Relaxed point defects in Pt3In5 (C2/m)

Each is one defect in a periodic cell, named by the atoms that it adds and removes. Nearby atoms may have rearranged, and its site needn't be the most stable one. Unless it was free, the lattice is the bulk crystal's, which may come from another functional.

One Pt vacancy (In30Pt17), relaxed in r2SCAN:
47
Lattice="-7.519 6.8064 -0.0144 -7.519 -6.8064 -0.0144 9.5861 0 9.7619" pbc="T T T"
Pt -7.519 -2.284 -0.014
Pt -7.519 2.284 -0.014
In -4.706 -2.261 0.501
In -12.297 0 0.472
In -4.706 2.261 0.501
Pt -9.536 0 0.936
Pt -2.014 -2.281 0.955
Pt -2.014 2.281 0.955
In -6.806 -4.603 1.497
In -6.788 0 1.535
In -6.806 4.603 1.497
In -1.371 0 2.438
In -8.918 -2.275 2.482
In -8.918 2.275 2.482
Pt -6.14 -2.282 2.906
Pt -6.14 2.282 2.906
Pt 1.39 0 2.96
In -3.395 -2.259 3.403
In -10.915 0 3.38
In -3.395 2.259 3.403
In -5.467 -4.531 4.384
In -5.449 0 4.378
In -5.467 4.531 4.384
Pt -2.726 -4.534 4.867
Pt -2.726 0 4.867
Pt -2.726 4.534 4.867
In 0.015 -4.531 5.349
In 0.015 4.531 5.349
In -0.003 0 5.355
In -2.057 -2.259 6.331
In -2.057 2.259 6.331
In 5.463 0 6.354
Pt 0.688 -2.282 6.827
Pt -6.841 0 6.773
Pt 0.688 2.282 6.827
In 3.466 -2.275 7.251
In -4.081 0 7.295
In 3.466 2.275 7.251
In 1.354 -4.603 8.236
In 1.336 0 8.199
In 1.354 4.603 8.236
Pt -3.438 -2.281 8.778
Pt 4.084 0 8.797
Pt -3.438 2.281 8.778
In -0.746 -2.261 9.232
In -0.746 2.261 9.232
In 6.845 0 9.261
